Relaxed surfaces of Ti2GaC (P63/mmc)

Miller indices refer to the conventional cell with roughly a = 3.1 Å, c = 13.3 Å. A slab's termination, or an adsorbate's site, needn't be the most stable one. Unless it was free, the lattice is the bulk crystal's, which may come from another functional.

A (10-10) slab with F added as an adsorbate (16 C, 1 F, 16 Ga and 32 Ti atoms), relaxed in r2SCAN with the first 32 atoms held:
65
Lattice="6.1361 0 0 0 13.3574 0 0 0 26.2137" pbc="T T F"
Ga 1.534 3.339 6.457
Ga 4.602 3.339 6.457
Ti 0 1.139 7.111
Ti 3.068 1.139 7.111
Ti 0 5.54 7.111
Ti 3.068 5.54 7.111
C 1.534 6.727 7.816
C 4.602 6.727 7.816
C 1.534 13.309 7.816
C 4.602 13.309 7.816
Ga 0 3.339 8.82
Ga 3.068 3.339 8.82
Ti 0 7.812 8.785
Ti 3.068 7.812 8.785
Ti 0 12.224 8.785
Ti 3.068 12.224 8.785
Ti 1.534 1.162 9.648
Ti 4.602 1.162 9.648
Ti 1.534 5.517 9.648
Ti 4.602 5.517 9.648
Ga 1.534 10.018 9.67
Ga 4.602 10.018 9.67
C 0 0.007 10.531
C 3.068 0.007 10.531
C 0 6.672 10.531
C 3.068 6.672 10.531
Ti 1.534 7.81 11.406
Ti 4.602 7.81 11.406
Ti 1.534 12.226 11.406
Ti 4.602 12.226 11.406
Ga 1.534 3.339 11.492
Ga 4.602 3.339 11.492
Ga 0 10.019 12.199
Ga 3.068 10.013 12.188
Ti 0 1.127 12.311
Ti 3.068 1.131 12.303
Ti 0 5.548 12.302
Ti 3.068 5.55 12.301
C 1.532 -0.001 13.182
C 4.604 -0.001 13.182
C 1.535 6.686 13.193
C 4.601 6.686 13.193
Ga 0 3.346 14.041
Ga 3.068 3.332 14.025
Ti 3.068 7.819 14.104
Ti 0 7.856 14.061
Ti 0 12.174 14.085
Ti 3.068 12.212 14.062
Ga 1.609 9.999 14.73
Ga 4.527 9.999 14.73
Ti 1.527 1.142 14.929
Ti 4.609 1.142 14.929
Ti 1.553 5.541 14.933
Ti 4.583 5.541 14.933
C 0 6.588 15.774
C 0 0.08 15.923
C 3.068 0.07 15.895
C 3.068 6.613 15.955
Ti 1.544 12.225 16.571
Ti 4.593 12.225 16.571
Ti 1.433 7.724 16.762
Ti 4.703 7.724 16.762
Ga 0 10.089 16.777
Ga 3.068 9.97 17.101
F 0 7.539 18.215

A (10-10) slab with F added as an adsorbate (16 C, 1 F, 16 Ga and 32 Ti atoms), relaxed in r2SCAN with the first 32 atoms held:
65
Lattice="6.1361 0 0 0 13.3574 0 0 0 26.2137" pbc="T T F"
Ga 1.534 3.339 6.457
Ga 4.602 3.339 6.457
Ti 0 1.139 7.111
Ti 3.068 1.139 7.111
Ti 0 5.54 7.111
Ti 3.068 5.54 7.111
C 1.534 6.727 7.816
C 4.602 6.727 7.816
C 1.534 13.309 7.816
C 4.602 13.309 7.816
Ga 0 3.339 8.82
Ga 3.068 3.339 8.82
Ti 0 7.812 8.785
Ti 3.068 7.812 8.785
Ti 0 12.224 8.785
Ti 3.068 12.224 8.785
Ti 1.534 1.162 9.648
Ti 4.602 1.162 9.648
Ti 1.534 5.517 9.648
Ti 4.602 5.517 9.648
Ga 1.534 10.018 9.67
Ga 4.602 10.018 9.67
C 0 0.007 10.531
C 3.068 0.007 10.531
C 0 6.672 10.531
C 3.068 6.672 10.531
Ti 1.534 7.81 11.406
Ti 4.602 7.81 11.406
Ti 1.534 12.226 11.406
Ti 4.602 12.226 11.406
Ga 1.534 3.339 11.492
Ga 4.602 3.339 11.492
Ga 3.073 10.018 12.213
Ga 6.131 10.018 12.213
Ti 0 1.127 12.309
Ti 3.068 1.127 12.309
Ti 0 5.548 12.305
Ti 3.068 5.548 12.305
C 1.534 6.689 13.198
C 4.602 6.691 13.191
C 1.534 13.349 13.184
C 4.602 13.348 13.184
Ga 3.07 3.336 14.036
Ga 6.134 3.336 14.036
Ti 3.071 7.843 14.071
Ti 6.133 7.843 14.071
Ti 0 12.189 14.071
Ti 3.068 12.189 14.071
Ga 1.534 10.001 14.827
Ti 1.534 1.135 14.924
Ti 4.602 1.131 14.929
Ti 1.534 5.543 14.923
Ti 4.602 5.538 14.931
Ga 4.602 10.01 14.855
C 3.07 0.054 15.902
C 6.134 0.054 15.902
C 3.075 6.628 15.869
C 6.129 6.628 15.869
Ti 4.602 7.769 16.641
Ti 1.534 12.232 16.592
Ti 4.602 12.214 16.586
Ti 1.534 7.653 16.874
Ga 0.02 10.008 17.141
Ga 3.048 10.008 17.141
F 1.534 7.082 18.573

A (10-10) slab (16 C, 16 Ga and 32 Ti atoms), relaxed in r2SCAN with the first 32 atoms held:
64
Lattice="6.1361 0 0 0 13.3574 0 0 0 26.2137" pbc="T T F"
Ga 1.534 3.339 6.457
Ga 4.602 3.339 6.457
Ti 0 1.139 7.111
Ti 3.068 1.139 7.111
Ti 0 5.54 7.111
Ti 3.068 5.54 7.111
C 1.534 6.727 7.816
C 4.602 6.727 7.816
C 1.534 13.309 7.816
C 4.602 13.309 7.816
Ga 0 3.339 8.82
Ga 3.068 3.339 8.82
Ti 0 7.812 8.785
Ti 3.068 7.812 8.785
Ti 0 12.224 8.785
Ti 3.068 12.224 8.785
Ti 1.534 1.162 9.648
Ti 4.602 1.162 9.648
Ti 1.534 5.517 9.648
Ti 4.602 5.517 9.648
Ga 1.534 10.018 9.67
Ga 4.602 10.018 9.67
C 0 0.007 10.531
C 3.068 0.007 10.531
C 0 6.672 10.531
C 3.068 6.672 10.531
Ti 1.534 7.81 11.406
Ti 4.602 7.81 11.406
Ti 1.534 12.226 11.406
Ti 4.602 12.226 11.406
Ga 1.534 3.339 11.492
Ga 4.602 3.339 11.492
Ga 0 10.018 12.241
Ga 3.068 10.019 12.219
Ti 0 1.132 12.308
Ti 3.068 1.131 12.308
Ti 0 5.549 12.309
Ti 3.068 5.549 12.309
C 1.534 6.686 13.184
C 4.602 6.686 13.184
C 1.534 13.352 13.184
C 4.602 13.352 13.184
Ga 0 3.342 14.047
Ga 3.068 3.342 14.046
Ti 0 7.84 14.066
Ti 3.068 7.843 14.065
Ti 0 12.198 14.067
Ti 3.068 12.196 14.065
Ti 1.533 1.138 14.927
Ti 4.603 1.138 14.927
Ti 1.533 5.547 14.929
Ti 4.603 5.547 14.929
Ga 1.539 10.019 14.896
Ga 4.597 10.019 14.896
C 3.068 0.047 15.892
C 0 0.054 15.9
C 0 6.63 15.904
C 3.068 6.64 15.893
Ti 1.534 7.819 16.606
Ti 4.602 7.819 16.606
Ti 1.534 12.225 16.606
Ti 4.602 12.225 16.606
Ga 0 10.023 17.259
Ga 3.068 10.022 17.286
